Relaxed structures from a DFT study of one In atom on free-standing monolayer 1H-TaS2 with two S vacancies, one in each face and as close as they can be

They can include metastable forms and reference structures, such as a clean host or a free molecule. Learned potentials proposed many of the starting structures, and made any amorphous part.

A slab (InS30Ta16), relaxed in rev-vdW-DF2:
47
Lattice="13.3021 0 0 -6.6511 11.52 0 0 0 17" pbc="T T F"
S 6.652 0.009 6.227
S 10.035 0.026 6.242
S 11.653 2.826 6.243
S -3.325 5.763 6.227
S 3.336 5.758 6.237
S 1.664 8.641 6.25
S 5.045 8.69 6.247
S 3.257 0.028 6.264
S 1.651 2.807 6.256
S 4.972 2.877 6.287
S 8.335 2.875 6.267
S 0.005 5.765 6.252
S 6.652 5.783 6.283
S -1.657 8.643 6.251
S 8.268 8.689 6.255
Ta 11.733 0.915 7.745
Ta 1.573 0.907 7.791
Ta 5.032 0.937 7.824
Ta 8.286 0.95 7.814
Ta 0.005 3.823 7.798
Ta 6.677 3.833 7.835
Ta 3.318 3.874 7.824
Ta 9.978 3.88 7.816
Ta -1.677 6.712 7.812
Ta 1.687 6.713 7.811
Ta 4.963 6.717 7.82
Ta 8.359 6.701 7.821
Ta -3.326 9.607 7.805
Ta 0.005 9.627 7.811
Ta 3.349 9.614 7.791
Ta 6.66 9.709 7.768
S 10.083 0.018 9.348
S 11.681 2.782 9.347
S 3.234 0.021 9.36
S 6.662 0.002 9.411
S 1.627 2.791 9.364
S 4.966 2.873 9.372
S 8.35 2.866 9.38
S -3.317 5.761 9.412
S 0.006 5.754 9.367
S 3.33 5.766 9.404
S 6.651 5.794 9.372
S -1.662 8.646 9.372
S 1.678 8.65 9.364
S 5.052 8.729 9.36
S 8.251 8.723 9.354
In 6.308 11.436 10.773

A slab (InS30Ta16, net moment 1.4 μB), relaxed in rev-vdW-DF2:
47
Lattice="13.3021 0 0 -6.6511 11.52 0 0 0 17" pbc="T T F"
S 10.044 0.013 6.238
S 11.661 2.814 6.238
S 0.015 5.756 6.248
S 3.326 5.76 6.248
S 1.674 8.628 6.248
S 3.254 0.029 6.261
S 6.636 0.012 6.275
S 1.65 2.821 6.271
S 4.969 2.874 6.284
S 8.317 2.878 6.321
S 6.646 5.779 6.285
S 9.958 5.766 6.275
S -1.669 8.643 6.29
S 5.033 8.68 6.272
S 8.251 8.687 6.262
Ta 1.563 0.914 7.784
Ta 8.342 0.909 7.835
Ta 11.698 0.926 7.769
Ta 4.984 0.96 7.837
Ta -0.018 3.825 7.812
Ta 10.035 3.84 7.835
Ta 3.331 3.882 7.838
Ta -1.635 6.671 7.827
Ta 1.67 6.715 7.829
Ta 4.954 6.694 7.839
Ta 8.312 6.724 7.838
Ta -3.365 9.622 7.813
Ta 0.057 9.6 7.827
Ta 3.329 9.622 7.813
Ta 6.641 9.709 7.788
Ta 6.619 3.858 7.855
S 3.217 0.02 9.376
S 6.64 0.005 9.398
S 10.09 0.006 9.387
S 1.621 2.791 9.368
S 11.69 2.779 9.388
S 4.957 2.866 9.407
S 8.329 2.87 9.369
S 0.014 5.742 9.401
S 3.319 5.763 9.428
S 6.647 5.793 9.408
S 9.966 5.766 9.398
S -1.679 8.649 9.358
S 1.684 8.636 9.402
S 5.044 8.719 9.369
S 8.242 8.723 9.378
In 13.228 0.073 10.762
